Relaxed point defects in Cu2CdGeTe2S2 (C2)

Each is one defect in a periodic cell, named by the atoms that it adds and removes. Nearby atoms may have rearranged, and its site needn't be the most stable one. Unless it was free, the lattice is the bulk crystal's, which may come from another functional.

One interstitial H atom (Cd6Cu12Ge6HS12Te12, charge +1), loosely relaxed in r2SCAN:
49
Lattice="3.6752 -8.746 5.2514 3.6752 8.746 5.2514 -5.1546 0 10.4795" pbc="T T T"
H 1.197 0.668 1.711
S 0.35 1.691 2.111
Cu 1.289 -2.934 3.63
Cu 1.334 2.987 3.736
Te -0.475 -1.278 4.534
Cd 3.657 -0.116 5.266
Cd 3.63 5.688 5.29
Te 1.476 -4.164 5.922
Te 1.533 1.605 5.917
Cu -0.259 -0.048 6.818
S 4.263 -1.526 7.329
S -1.973 1.396 7.316
S 4.268 4.299 7.339
Ge 2.358 -2.673 7.871
Ge 2.364 3.135 7.857
S 0.467 -1.503 8.406
S 0.494 4.337 8.395
Cu -1.257 2.937 8.81
Cu -1.242 -2.944 8.884
Cu 4.95 -0.017 8.88
Te 3.154 -4.192 9.832
Te -3.089 -1.355 9.758
Te 3.172 1.609 9.8
Cd 1.063 -5.962 10.496
Cd 1.06 -0.12 10.494
Cd 1.091 5.705 10.5
Te 5.194 -1.29 11.136
Te -1.011 1.711 11.126
Te -1.034 -4.222 11.154
Cu -2.147 -0.358 11.867
Cu 3.391 2.882 12.038
Cu 3.434 -2.928 12.088
S 1.69 -1.512 12.566
S 1.687 4.317 12.584
Ge -0.201 -8.508 13.09
Ge -0.155 -2.738 13.101
Ge 5.894 0.192 13.135
Ge -0.204 3.157 13.143
S 4.074 1.422 13.648
S -2.056 -1.588 13.686
S -2.094 4.349 13.651
Cu 2.363 -0.026 14.144
Te 0.658 -4.211 15.066
Te 0.601 1.62 15.072
Cd -1.587 -5.789 15.524
Te 2.655 -1.295 16.402
Cu 0.862 -2.92 17.328
Cu 0.856 2.894 17.326
S 1.55 1.374 18.871

One interstitial H atom (Cd6Cu12Ge6HS12Te12, charge -1), loosely relaxed in r2SCAN:
49
Lattice="3.6752 -8.746 5.2514 3.6752 8.746 5.2514 -5.1546 0 10.4795" pbc="T T T"
S 0.604 1.368 2.086
Cu 1.33 -2.935 3.647
Cu 1.258 2.846 3.692
Te -0.458 -1.306 4.577
Te 1.642 -4.22 5.898
Te 1.555 1.593 5.944
Cu -0.249 -0.014 6.85
S 4.257 -1.457 7.315
S -2 1.395 7.305
S 4.275 4.304 7.342
Ge 2.391 -8.559 7.872
Ge 2.405 -2.677 7.853
Ge 2.368 3.14 7.877
S 0.522 -1.496 8.405
S 0.475 4.306 8.424
Cu -1.18 -2.916 8.948
Cu 5.003 -0.004 8.906
Cu -1.253 2.838 8.925
Te 3.166 -4.212 9.828
Te -3.077 -1.342 9.778
Te 3.223 1.628 9.83
Cd 1.048 -5.963 10.477
Cd 1.143 -0.144 10.507
Cd 1.114 5.696 10.56
Te -1.024 1.493 11.127
Te -1.045 -4.221 11.185
Te 5.249 -1.317 11.162
H -0.569 4.474 11.437
Cu 3.443 -2.939 12.103
Cu -2.84 -0.085 12.055
Cu 3.582 2.866 12.106
S 1.714 -1.513 12.607
S 1.944 4.338 12.601
Ge -0.258 3.493 12.661
Ge -0.22 -8.533 13.087
Ge -0.19 -2.698 13.113
S -2.084 -1.519 13.659
S 4.174 1.352 13.664
S -2.226 4.311 13.661
Cu 2.317 0.058 14.167
Te 0.558 1.788 14.878
Te 0.646 -4.21 15.064
Cd -1.425 -5.988 15.711
Cd -1.379 -0.018 15.671
Cd -1.5 5.637 15.7
Te 2.628 -1.271 16.388
Cu 0.815 2.834 17.232
Cu 0.811 -2.905 17.359
S 1.577 1.414 18.869

One interstitial H atom (Cd6Cu12Ge6HS12Te12, atomic moments summing to 0.8 μB), loosely relaxed in r2SCAN:
49
Lattice="3.6752 -8.746 5.2514 3.6752 8.746 5.2514 -5.1546 0 10.4795" pbc="T T T"
S 0.406 1.467 1.981
Cu 1.302 -2.92 3.639
Cu 1.618 2.671 3.628
Te -0.482 -1.261 4.538
Cd 3.579 -5.91 5.129
Cd 3.691 -0.129 5.293
Te 1.536 -4.183 5.915
Te 1.554 1.586 6.043
Cu -0.279 -0.071 6.874
S -1.982 1.403 7.312
S 4.285 4.323 7.326
S 4.292 -1.53 7.361
Ge 2.293 -8.514 7.847
Ge 2.402 -2.723 7.884
Ge 2.383 3.171 7.907
S 0.5 -1.546 8.433
S 0.478 4.337 8.42
Cu -1.33 -2.866 8.929
Cu 4.985 -0.017 8.924
Cu -1.268 2.915 8.87
Te 3.291 -4.319 9.766
Te 3.203 1.631 9.842
Te -3.037 -1.175 9.862
Cd 1.119 -5.957 10.468
Cd 1.117 -0.141 10.486
Cd 1.115 5.734 10.489
Te -0.991 -4.219 11.146
Te -0.949 1.645 11.128
Te 5.21 -1.325 11.163
Cu 3.425 -2.998 12.029
Cu 3.437 2.914 12.096
S 1.71 -1.549 12.557
Cu -2.682 0.463 12.642
S 1.72 4.366 12.589
Ge -0.194 -8.532 13.099
Ge -0.195 -2.697 13.098
Ge -0.16 3.183 13.09
S -2.028 4.393 13.641
S -2.084 -1.52 13.667
S 4.09 1.396 13.659
H -2.391 1.528 13.835
Cu 2.367 -0.036 14.128
Te 0.613 1.632 15.039
Te 0.589 -4.231 15.056
Cd -1.413 5.785 15.742
Te 2.674 -1.295 16.392
Cu 0.878 -2.919 17.301
Cu 0.871 2.909 17.294
S 1.559 1.378 18.84

One interstitial Na atom (Cd6Cu12Ge6NaS12Te12, charge -1), loosely relaxed in r2SCAN:
49
Lattice="3.6752 -8.746 5.2514 3.6752 8.746 5.2514 -5.1546 0 10.4795" pbc="T T T"
S 0.559 1.375 2.083
Cu 1.4 -2.822 3.584
Cu 0.758 2.932 3.758
Te -0.449 -1.305 4.567
Cd 3.548 5.552 5.13
Te 1.819 -4.158 5.797
Te 1.565 1.614 5.945
Cu -0.257 0 6.809
S -2.014 1.394 7.272
S 4.296 4.36 7.328
S 4.297 -1.531 7.422
Ge 2.378 -8.599 7.855
Ge 2.361 -2.683 7.864
Ge 2.406 3.185 7.866
S 0.52 -1.436 8.381
S 0.504 4.349 8.38
Cu -1.238 2.895 8.804
Cu -1.16 -2.91 8.855
Cu 5.037 0.004 8.92
Te -3.115 -1.426 9.732
Te 3.241 1.614 9.776
Te 2.823 -4.155 9.949
Cd 0.826 -6.035 10.485
Cd 1.094 -0.07 10.492
Cd 1.201 5.633 10.539
Te 5.251 -1.324 11.146
Te -0.918 1.713 11.074
Te -1.117 -4.141 11.183
Cu -2.799 -0.036 11.824
Cu 3.828 2.833 11.955
Cu 3.431 -2.869 12.117
S 2.237 4.338 12.451
S 1.697 -1.441 12.579
Ge -0.023 3.716 12.998
Ge -0.2 -8.577 13.072
Ge -0.2 -2.614 13.09
S -2.038 -1.339 13.633
S 4.183 1.346 13.597
S -2.646 4.302 13.732
Na -2.05 1.694 13.784
Cu 2.411 -0.01 14.2
Te 0.69 -4.178 14.991
Te 0.672 1.715 15.002
Cd -1.312 -5.991 15.681
Cd -1.298 -0.109 15.915
Te 2.678 -1.397 16.395
Cu 0.828 -2.989 17.302
Cu 0.836 2.868 17.322
S 1.619 1.393 18.88

One interstitial Na atom (Cd6Cu12Ge6NaS12Te12, atomic moments summing to 0.7 μB), loosely relaxed in r2SCAN:
49
Lattice="3.6752 -8.746 5.2514 3.6752 8.746 5.2514 -5.1546 0 10.4795" pbc="T T T"
S 0.545 1.394 2.054
Cu 1.344 -2.84 3.61
Cu 0.91 2.979 3.691
Te -0.477 -1.28 4.565
Cd 3.557 5.602 5.187
Cd 3.797 -0.19 5.481
Te 1.683 -4.166 5.843
Te 1.564 1.61 5.941
Cu -0.268 0 6.808
S -2.02 1.394 7.282
S 4.278 4.355 7.338
S 4.309 -1.579 7.46
Ge 2.346 -8.558 7.864
Ge 2.347 -2.696 7.877
Ge 2.389 3.177 7.87
S 0.513 -1.445 8.38
S 0.479 4.33 8.392
Cu -1.271 2.903 8.82
Cu -1.171 -2.885 8.877
Cu 5.019 0.002 8.938
Te -3.135 -1.42 9.71
Te 3.218 1.621 9.793
Te 2.954 -4.167 9.923
Cd 0.912 -6.003 10.487
Cd 1.109 -0.102 10.49
Cd 1.138 5.684 10.497
Te -0.993 1.614 11.038
Te -1.09 -4.148 11.163
Te 5.226 -1.31 11.166
Cu -2.925 -0.106 11.831
Cu 3.639 2.884 12.002
Cu 3.423 -2.881 12.134
S 2.03 4.389 12.497
S 1.683 -1.465 12.581
Ge -0.08 3.4 12.986
Ge -0.221 -8.553 13.068
Ge -0.215 -2.632 13.092
S -2.077 -1.392 13.64
S 4.141 1.378 13.616
S -2.379 4.266 13.673
Na -2.082 1.489 13.787
Cu 2.402 -0.016 14.186
Te 0.636 -4.193 15.005
Te 0.639 1.655 15.047
Cd -1.418 -5.958 15.667
Te 2.648 -1.363 16.394
Cu 0.841 -2.997 17.303
Cu 0.835 2.903 17.316
S 1.586 1.399 18.867

One interstitial Na atom (Cd12Cu24Ge12NaS24Te24, charge +1), loosely relaxed in r2SCAN:
97
Lattice="1.0979 8.746 10.4912 -1.0979 8.746 -10.4912 -12.5051 5.8306 -0.0234" pbc="T T T"
Cu -11.393 14.412 -9.125
Cu -5.004 11.647 -8.91
S -6.728 13.067 -8.405
S -13.028 15.973 -8.444
Ge -2.419 8.948 -7.865
Ge -8.636 11.912 -7.877
S -4.299 10.144 -7.345
S -10.523 13.13 -7.327
Na -10.551 15.938 -7.16
Cu -12.261 11.693 -6.86
Cu -6.032 8.722 -6.847
Te -1.573 7.455 -5.912
Te -7.826 10.365 -5.946
Cd -3.723 11.503 -5.238
Cd -9.842 14.324 -4.977
Te -5.789 7.45 -4.584
Te -12.034 10.381 -4.603
Te -5.806 13.292 -4.573
Te -12.034 16.184 -4.552
Cu -7.536 11.592 -3.677
Cu -7.559 17.474 -3.667
Cu -1.332 8.714 -3.64
Cu -1.312 14.612 -3.591
S -3.058 4.318 -3.161
S -9.32 7.231 -3.2
S -3.062 10.142 -3.158
S -3.074 16.001 -3.154
S -9.305 18.88 -3.198
S -9.255 12.961 -3.009
Ge -4.949 8.948 -2.63
Ge -11.235 11.839 -2.6
Ge -4.959 14.808 -2.63
Ge -11.199 17.725 -2.631
S -0.604 7.226 -2.068
S -6.84 10.124 -2.094
S -0.603 13.059 -2.091
S -6.857 15.982 -2.094
Cu -2.344 5.809 -1.589
Cu -8.608 8.734 -1.649
Cu -2.341 11.644 -1.601
Cu -8.57 14.571 -1.533
Te -4.124 7.455 -0.675
Te -10.414 10.319 -0.665
Te -4.124 13.294 -0.692
Te -10.382 16.206 -0.682
Cd -6.236 11.57 -0.055
Cd -0.034 2.776 -0.033
Cd -6.203 5.672 -0.027
Cd -0.019 14.431 0.012
Cd -12.481 14.456 -0.015
Cd -6.263 17.374 -0.002
Te -8.318 7.442 0.589
Te -2.109 4.522 0.666
Te -2.078 10.383 0.661
Te -8.36 13.255 0.695
Te -2.119 16.197 0.661
Te -8.374 19.135 0.67
Cu -3.855 8.752 1.57
Cu -10.166 11.619 1.588
Cu -3.908 14.568 1.575
Cu -10.151 17.485 1.575
S -5.557 10.209 2.052
S -11.893 13.051 2.068
S -5.649 15.974 2.075
S -11.876 18.913 2.079
Ge -7.438 9.043 2.529
Ge -1.298 6.058 2.604
Ge -1.272 11.901 2.618
Ge -7.537 14.794 2.621
S -3.18 7.247 3.144
S -9.45 10.104 3.136
S -3.166 13.086 3.143
S -9.439 15.976 3.131
Cu -4.902 5.814 3.649
Cu -11.441 8.866 3.626
Cu -11.176 14.561 3.623
Cu -4.89 11.679 3.661
Te -0.583 4.606 4.645
Te -6.688 7.464 4.551
Te -0.46 10.37 4.559
Te -6.724 13.269 4.563
Cd -2.559 8.627 5.235
Cd -8.836 11.523 5.212
Cd -2.582 14.448 5.248
Cd -8.837 17.369 5.208
Te -4.673 10.36 5.902
Te -10.942 13.272 5.875
Cu -0.223 11.659 6.809
Cu -6.478 14.561 6.813
Ge -3.851 11.876 7.85
Ge -10.131 14.813 7.804
S 0.476 10.152 8.375
S -5.745 13.063 8.374
Cu -1.255 8.746 8.9
Cu -7.438 11.6 8.857
Te -9.312 13.198 9.667
Te -3.046 10.37 9.813

One interstitial F atom (Cd6Cu12FGe6S12Te12, charge -1), loosely relaxed in r2SCAN:
49
Lattice="3.6752 -8.746 5.2514 3.6752 8.746 5.2514 -5.1546 0 10.4795" pbc="T T T"
S 0.627 1.378 2.065
Cu 1.35 -2.968 3.65
Cu 1.305 2.853 3.667
Te -0.429 -1.304 4.554
Te 1.615 -4.23 5.911
Te 1.585 1.584 5.92
Cu -0.234 -0.013 6.833
S 4.296 -1.491 7.317
S -1.972 1.409 7.305
S 4.308 4.291 7.328
Ge 2.412 -8.547 7.848
Ge 2.418 -2.681 7.843
Ge 2.399 3.13 7.849
S 0.533 -1.499 8.388
S 0.53 4.293 8.391
Cu -1.177 -2.898 8.943
Cu 5.011 -0.002 8.892
Cu -1.21 2.841 8.913
Te 3.202 -4.221 9.795
Te -3.066 -1.321 9.759
Te 3.219 1.62 9.81
Cd 1.087 -5.971 10.464
Cd 1.16 -0.179 10.509
Cd 1.184 5.695 10.549
Te -1.007 -4.225 11.15
Te 5.265 -1.316 11.146
Te -0.998 1.462 11.134
F -0.557 4.409 11.288
Cu 3.492 -2.98 12.07
Cu -2.825 -0.086 12.05
Cu 3.533 2.854 12.089
S 1.744 -1.565 12.589
S 1.901 4.313 12.652
Ge -0.19 3.306 12.844
Ge -0.204 -8.505 13.072
Ge -0.184 -2.726 13.097
S -2.078 -1.545 13.636
S 4.189 1.353 13.645
S -2.14 4.289 13.668
Cu 2.38 0.004 14.138
Te 0.596 1.687 14.923
Te 0.651 -4.205 15.037
Cd -1.422 -5.958 15.702
Cd -1.405 -0.096 15.677
Cd -1.469 5.651 15.707
Te 2.673 -1.25 16.395
Cu 0.861 2.842 17.229
Cu 0.864 -2.912 17.358
S 1.588 1.425 18.875

One interstitial F atom (Cd6Cu12FGe6S12Te12, charge +1), loosely relaxed in r2SCAN:
49
Lattice="3.6752 -8.746 5.2514 3.6752 8.746 5.2514 -5.1546 0 10.4795" pbc="T T T"
S 0.641 1.309 2.101
Cu 1.361 -2.948 3.623
Cu 1.26 3.048 3.559
Te -0.463 -1.363 4.554
Cd 3.729 -5.898 5.331
Te 1.544 1.668 5.816
Te 1.523 -4.247 5.88
Cu -0.164 -0.076 6.781
F 4.417 -4.406 7.212
S 4.314 -1.444 7.329
S -1.931 1.308 7.306
S 4.347 4.274 7.329
Ge 2.493 -2.78 7.808
Ge 2.427 3.133 7.827
Ge 2.421 -8.576 7.87
S 0.598 -1.531 8.359
S 0.537 4.298 8.384
Cu -1.158 -2.897 8.84
Cu -1.169 2.829 8.827
Cu 5.05 0.02 8.896
Te -2.969 -1.308 9.802
Te 3.22 1.604 9.778
Te 3.152 -4.172 9.936
Cd 1.093 -0.119 10.44
Cd 1.085 -6.007 10.529
Cd 1.11 5.637 10.52
Te -1.01 -4.21 11.113
Te 5.289 -1.303 11.151
Te -1.001 1.621 11.173
Cu 3.482 -2.885 12.143
Cu -2.772 -0.074 12.085
Cu 3.48 2.81 12.082
S 1.732 -1.482 12.539
S 1.789 4.278 12.592
Ge -0.147 -2.692 13.042
Ge -0.187 -8.58 13.117
Ge -0.094 3.105 13.121
S -2.041 -1.555 13.646
S 4.209 1.358 13.673
S -1.903 4.317 13.709
Cu 2.47 -0.059 14.145
Te 0.712 -4.253 14.893
Te 0.691 1.567 15.056
Cd -1.479 -0.104 15.706
Cd -1.383 5.727 15.779
Te 2.626 -1.412 16.419
Cu 0.779 -3.06 17.247
Cu 0.924 2.838 17.311
S 1.657 1.409 18.923

One interstitial F atom (Cd6Cu12FGe6S12Te12, atomic moments summing to 0.8 μB), loosely relaxed in r2SCAN:
49
Lattice="3.6752 -8.746 5.2514 3.6752 8.746 5.2514 -5.1546 0 10.4795" pbc="T T T"
S 0.606 1.401 2.106
Cu 1.305 -2.893 3.571
Cu 1.277 2.961 3.683
Te -0.476 -1.285 4.561
Cd 3.628 -5.833 5.321
Cd 3.669 -0.119 5.262
Cd 3.678 5.735 5.254
Te 1.375 -4.213 5.82
Te 1.543 1.616 5.921
Cu -0.197 -0.09 6.876
F 4.079 -4.243 7.135
S -1.945 1.356 7.335
S 4.281 4.305 7.311
S 4.336 -1.418 7.359
Ge 2.621 -2.927 7.739
Ge 2.389 -8.505 7.876
Ge 2.384 3.151 7.869
S 0.614 -1.596 8.356
S 0.504 4.334 8.416
Cu -1.177 -2.887 8.857
Cu 5.028 0.062 8.93
Cu -1.225 2.891 8.866
Te -3.022 -1.295 9.81
Te 3.164 1.606 9.811
Te 3.162 -4.194 9.973
Cd 1.038 -0.174 10.398
Cd 1.072 -5.966 10.547
Cd 1.116 5.693 10.522
Te -1.025 -4.188 11.135
Te 5.243 -1.266 11.176
Te -1.021 1.619 11.161
Cu -2.826 -0.021 12.086
Cu 3.388 2.838 12.086
Cu 3.442 -2.861 12.154
S 1.694 -1.451 12.558
S 1.702 4.31 12.606
Ge -0.198 -8.523 13.128
Ge -0.173 -2.668 13.074
Ge -0.183 3.123 13.118
S -2.076 -1.511 13.648
S 4.167 1.42 13.679
S -2.043 4.311 13.673
Cu 2.43 0.002 14.149
Te 0.667 -4.209 14.958
Te 0.625 1.613 15.073
Te 2.657 -1.318 16.411
Cu 0.837 -2.97 17.292
Cu 0.885 2.896 17.332
S 1.626 1.447 18.926

One interstitial Li atom (Cd6Cu12Ge6LiS12Te12, charge -1), loosely relaxed in r2SCAN:
49
Lattice="3.6752 -8.746 5.2514 3.6752 8.746 5.2514 -5.1546 0 10.4795" pbc="T T T"
S 0.584 1.493 2.085
Cu 1.363 -2.993 3.68
Cu 1.287 2.926 3.764
Te -0.378 -1.266 4.539
Cd 3.575 -5.973 5.153
Cd 3.507 5.638 5.284
Te 1.6 1.522 5.924
Te 1.633 -4.129 5.998
Cu -0.324 0.016 6.835
Li 4.29 -3.969 7.198
S 4.803 -1.594 7.237
S -2.019 1.481 7.316
S 4.25 4.295 7.348
Ge 2.395 -8.498 7.861
Ge 2.225 -2.077 7.904
Ge 2.385 3.066 7.872
S 0.513 4.283 8.416
S -0.058 -1.474 8.505
Cu 5.054 -0.091 8.894
Cu -1.24 2.893 8.906
Cu -1.607 -3.019 8.989
Te 3.129 -4.099 9.768
Te 3.183 1.514 9.806
Te -3.302 -1.283 9.893
Cd 1.124 -5.889 10.441
Cd 0.997 -0.216 10.425
Cd 1.323 5.602 10.476
Te -1.042 -4.231 11.187
Te 5.174 -1.296 11.206
Te -1.029 1.587 11.151
Cu 3.511 2.9 12.007
Cu 3.428 -2.989 12.106
Cu -2.859 0.017 12.104
S 1.697 -1.523 12.572
S 1.707 4.233 12.604
Ge -0.179 -8.516 13.103
Ge -0.21 -2.677 13.112
Ge -0.17 3.036 13.11
S -2.096 -1.503 13.649
S 4.187 1.442 13.631
S -2.042 4.266 13.614
Cu 2.443 0.018 14.081
Te 0.627 -4.241 15.057
Te 0.629 1.56 15.08
Cd -1.377 -0.277 15.845
Te 2.997 -1.248 16.283
Cu 1.398 -2.938 17.216
Cu 0.836 2.899 17.312
S 1.573 1.392 18.842

One interstitial Li atom (Cd6Cu12Ge6LiS12Te12, atomic moments summing to 0.7 μB), relaxed in r2SCAN:
49
Lattice="3.6752 -8.746 5.2514 3.6752 8.746 5.2514 -5.1546 0 10.4795" pbc="T T T"
S 0.603 1.404 2.063
Cu 1.341 -2.908 3.645
Cu 1.172 2.886 3.679
Te -0.381 -1.194 4.536
Cd 3.61 5.67 5.215
Te 1.635 -4.18 5.891
Te 1.53 1.637 5.916
Cu -0.253 0.02 6.843
S 4.226 -1.472 7.343
S -2.003 1.42 7.326
S 4.308 4.341 7.334
Ge 2.374 -8.49 7.838
Ge 2.437 3.146 7.821
Ge 2.367 -2.68 7.883
S 0.485 -1.481 8.384
S 0.55 4.32 8.487
Cu -1.223 -2.914 8.846
Cu 5.082 -0.09 8.931
Cu -1.247 2.894 8.928
Te -3.087 -1.369 9.777
Te 3.241 1.578 9.772
Te 3.103 -4.199 9.867
Cd 1.015 -5.969 10.49
Cd 1.073 -0.176 10.502
Li 1.099 3.078 10.547
Cd 1.156 5.963 10.548
Te -1.064 -4.19 11.134
Te 5.21 -1.32 11.205
Te -1.044 1.558 11.165
Cu -2.894 -0.098 12.022
Cu 3.551 2.898 12.012
Cu 3.418 -2.96 12.142
S 1.86 4.376 12.45
S 1.708 -1.503 12.601
Ge -0.209 -8.516 13.132
Ge -0.197 -2.688 13.086
Ge -0.296 3.297 13.17
S -2.08 -1.499 13.628
S 4.145 1.411 13.628
S -2.371 4.39 13.675
Cu 2.397 0.027 14.159
Te 0.669 -4.17 15.05
Te 0.597 1.623 15.089
Cd -1.418 -5.92 15.725
Cd -1.486 -0.106 15.719
Te 2.602 -1.259 16.424
Cu 0.791 -2.882 17.309
Cu 0.872 2.882 17.328
S 1.588 1.415 18.93

One interstitial Li atom (Cd12Cu24Ge12LiS24Te24, charge +1), relaxed in r2SCAN:
97
Lattice="1.0979 8.746 10.4912 -1.0979 8.746 -10.4912 -12.5051 5.8306 -0.0234" pbc="T T T"
Cu -5.007 11.649 -8.913
Cu -11.333 14.496 -8.904
S -6.742 13.06 -8.396
S -13 15.988 -8.413
Ge -2.39 8.975 -7.864
Ge -8.645 11.881 -7.862
S -4.286 10.159 -7.342
S -10.54 13.062 -7.329
Cu -6.021 8.741 -6.852
Cu -12.283 11.644 -6.855
Te -1.567 7.451 -5.922
Te -7.807 10.371 -5.907
Cd -3.673 11.562 -5.273
Cd -9.925 14.447 -5.242
Te -5.791 7.446 -4.601
Te -12.035 10.37 -4.591
Te -5.788 13.283 -4.562
Te -12.024 16.205 -4.594
Cu -1.298 8.732 -3.667
Cu -1.317 14.6 -3.659
Cu -7.577 17.49 -3.664
Cu -7.574 11.647 -3.629
S -3.068 4.319 -3.182
S -9.306 7.239 -3.16
S -3.024 10.165 -3.186
S -9.315 13.063 -3.153
S -3.059 16.017 -3.184
S -9.315 18.903 -3.172
Ge -4.898 8.968 -2.697
Ge -4.953 14.844 -2.65
Ge -11.21 11.879 -2.641
Ge -11.216 17.732 -2.645
S -0.596 7.237 -2.087
S -0.604 13.09 -2.103
S -6.861 15.997 -2.096
S -6.804 10.152 -2.04
Cu -2.266 5.744 -1.604
Cu -8.604 8.741 -1.587
Cu -2.32 11.651 -1.609
Cu -8.606 14.59 -1.615
Te -4.104 7.412 -0.72
Te -10.391 10.375 -0.678
Te -4.066 13.35 -0.71
Te -10.399 16.222 -0.695
Cd -6.248 5.636 -0.011
Cd -12.496 8.616 -0.022
Li -6.253 8.915 -0.012
Cd -6.247 11.818 -0.011
Cd -12.497 14.467 -0.027
Cd -0.009 14.459 0.002
Cd -6.253 17.39 -0.013
Te -2.101 4.526 0.677
Te -8.397 7.409 0.699
Te -2.111 10.378 0.656
Te -8.43 13.348 0.685
Te -2.105 16.221 0.668
Te -8.364 19.121 0.672
Cu -3.897 8.748 1.566
Cu -10.181 11.658 1.581
Cu -3.897 14.599 1.591
Cu -10.163 17.493 1.574
S -5.701 10.151 2.02
S -11.907 13.086 2.07
S -5.647 15.996 2.072
S -11.906 18.902 2.062
Ge -1.294 6.068 2.614
Ge -1.292 11.89 2.616
Ge -7.551 14.844 2.63
Ge -7.608 8.97 2.674
S -3.202 7.241 3.138
S -3.196 13.068 3.129
S -9.478 10.177 3.162
S -9.449 16.014 3.158
Cu -11.203 8.744 3.648
Cu -4.93 11.646 3.608
Cu -11.18 14.584 3.633
Cu -4.922 5.809 3.659
Te -6.713 13.29 4.544
Te -0.476 4.564 4.575
Te -6.71 7.448 4.577
Te -0.47 10.381 4.566
Cd -2.578 8.642 5.214
Cd -2.574 14.448 5.217
Cd -8.826 11.566 5.253
Cd -8.823 17.383 5.251
Te -4.695 10.372 5.886
Te -10.931 13.308 5.897
Cu -0.223 11.655 6.832
Cu -6.481 14.562 6.816
Ge -3.864 11.882 7.842
Ge -10.116 14.813 7.856
S 0.492 10.163 8.402
S -5.767 13.062 8.376
Cu -1.245 8.747 8.892
Cu -7.496 11.643 8.894
Te -3.046 10.378 9.8
Te -9.3 13.277 9.794

One interstitial Cl atom (Cd6ClCu12Ge6S12Te12, charge -1), relaxed in r2SCAN:
49
Lattice="3.6752 -8.746 5.2514 3.6752 8.746 5.2514 -5.1546 0 10.4795" pbc="T T T"
S 0.34 1.127 2.036
Cu 1.322 -2.929 3.656
Cu 1.841 3.603 4.212
Te -0.572 -1.431 4.553
Te 1.64 1.632 5.789
Te 1.61 -4.245 5.901
Cu -0.203 0.001 6.677
S -1.971 1.39 7.163
S 4.261 -1.491 7.343
S 4.376 4.173 7.46
Ge 2.401 3.068 7.84
Ge 2.419 -2.728 7.858
S 0.545 -1.482 8.277
S 0.456 4.203 8.342
Cu -1.171 -2.923 8.71
Cu -1.351 2.826 8.833
Cu 5.054 -0.073 8.941
Te -2.728 -1.094 9.675
Te 3.204 1.546 9.79
Te 3.107 -4.253 9.854
Cd 1.007 -6.023 10.343
Cd 0.939 -0.001 10.38
Cd 1.014 5.556 10.451
Te -1.126 -4.254 10.929
Te 5.23 -1.509 11.116
Te -1.159 1.673 11.237
Cu 3.513 2.828 12.013
Cu 3.329 -3 12.074
Cu -3.022 -0.14 12.083
S 1.666 -1.455 12.39
S 1.787 4.248 12.502
Ge -0.178 -2.73 12.809
Ge -0.173 -8.564 12.958
Ge 5.894 0.002 13.075
Ge -0.156 3.238 13.191
S -2.072 -1.589 13.534
S 4.072 1.262 13.586
Cu 2.337 -0.146 14.106
S -1.424 4.792 14.252
Te 0.617 -4.121 14.727
Te 0.636 1.542 15.022
Cd -1.463 -0.232 15.64
Cd -1.427 -5.999 15.704
Te 2.571 -1.454 16.36
Cd -0.98 6.202 16.395
Cu 0.898 2.768 17.265
Cl 0.114 -4.945 17.618
Cu 1.004 -2.736 17.984
S 1.631 1.333 18.863

One interstitial Cl atom (Cd6ClCu12Ge6S12Te12, charge +1), relaxed in r2SCAN:
49
Lattice="3.6752 -8.746 5.2514 3.6752 8.746 5.2514 -5.1546 0 10.4795" pbc="T T T"
S 0.376 1.35 2.224
Cu 1.25 -2.894 3.677
Cu 1.299 2.978 3.67
Te -0.529 -1.272 4.601
Cd 3.661 -6.06 5.33
Cd 3.622 -0.072 5.268
Te 1.579 -4.243 5.863
Te 1.532 1.689 5.903
Cu -0.282 0.08 6.795
S 4.268 -1.485 7.329
S 4.304 4.425 7.289
S -1.995 1.479 7.354
Ge 2.406 -2.724 7.79
Ge 2.406 3.29 7.762
S 0.533 -1.49 8.248
S 0.573 4.519 8.308
Cu -1.089 3.036 8.776
Cu 5.01 -0.002 8.882
Cu -1.177 -2.803 8.992
Te 3.136 -4.206 9.794
Te 3.066 1.746 9.788
Te -2.992 -1.184 9.879
Cd 1.043 -5.978 10.477
Cd 0.98 -0.91 10.604
Cd 1.097 5.718 10.566
Te 0.311 1.81 10.695
Te 5.177 -1.236 11.131
Te -0.992 -4.165 11.2
Cu 3.382 -2.858 11.966
Cl -1.991 1.67 12.004
Cu 3.438 3.004 12.106
Cu -3.176 -0.313 12.27
S 1.795 4.469 12.703
S 1.68 -1.628 12.851
Ge -0.112 3.224 13.118
Ge -0.21 -8.455 13.164
Ge 5.859 0.198 13.184
Ge -0.208 -2.858 13.303
S 4.012 1.42 13.658
S -2.075 4.389 13.69
S -2.069 -1.607 13.772
Cu 2.35 -0.001 14.291
Te 0.575 1.652 15.077
Te 0.692 -4.371 15.225
Cd -1.463 5.84 15.696
Te 2.664 -1.279 16.494
Cu 0.842 2.961 17.297
Cu 0.857 -2.908 17.374
S 1.526 1.469 18.886

One interstitial Cl atom (Cd6ClCu12Ge6S12Te12, atomic moments summing to 0.8 μB), loosely relaxed in r2SCAN:
49
Lattice="3.6752 -8.746 5.2514 3.6752 8.746 5.2514 -5.1546 0 10.4795" pbc="T T T"
S 0.518 1.242 2.091
Cu 1.34 -2.911 3.632
Cu 1.125 2.945 3.779
Te -0.495 -1.36 4.587
Cd 3.575 -5.983 5.191
Te 1.45 -4.18 5.879
Te 1.554 1.645 5.9
Cu -0.224 -0.016 6.78
Cl 4.502 -4.509 7.205
S 4.212 -1.368 7.347
S -1.97 1.382 7.303
S 4.327 4.293 7.376
Ge 2.342 -8.63 7.889
Ge 2.361 -2.681 7.859
Ge 2.397 3.175 7.859
S 0.474 -1.464 8.386
S 0.497 4.326 8.407
Cu -1.234 -2.904 8.855
Cu 4.97 0.032 8.934
Cu -1.204 2.858 8.866
Te -2.948 -1.219 9.808
Te 3.174 1.638 9.807
Te 2.991 -4.117 10.016
Cd 0.998 -0.026 10.441
Cd 0.982 -6.007 10.496
Cd 1.128 5.612 10.547
Te -1.087 -4.184 11.096
Te 5.24 -1.33 11.146
Te -1.062 1.719 11.23
Cu -2.817 -0.007 12.092
Cu 3.498 2.831 12.076
Cu 3.426 -2.84 12.192
S 1.686 -1.398 12.512
S 1.801 4.269 12.603
Ge -0.177 -2.632 12.979
Ge -0.186 -8.543 13.099
Ge -0.083 3.155 13.198
S -2.079 -1.512 13.615
S 4.16 1.353 13.648
S -1.775 4.417 13.837
Cu 2.444 -0.055 14.162
Te 0.643 -4.212 14.796
Te 0.677 1.561 15.085
Cd -1.5 -0.105 15.685
Cd -1.33 5.817 15.875
Te 2.705 -1.362 16.394
Cu 0.857 -2.891 17.161
Cu 0.874 2.869 17.296
S 1.581 1.374 18.855
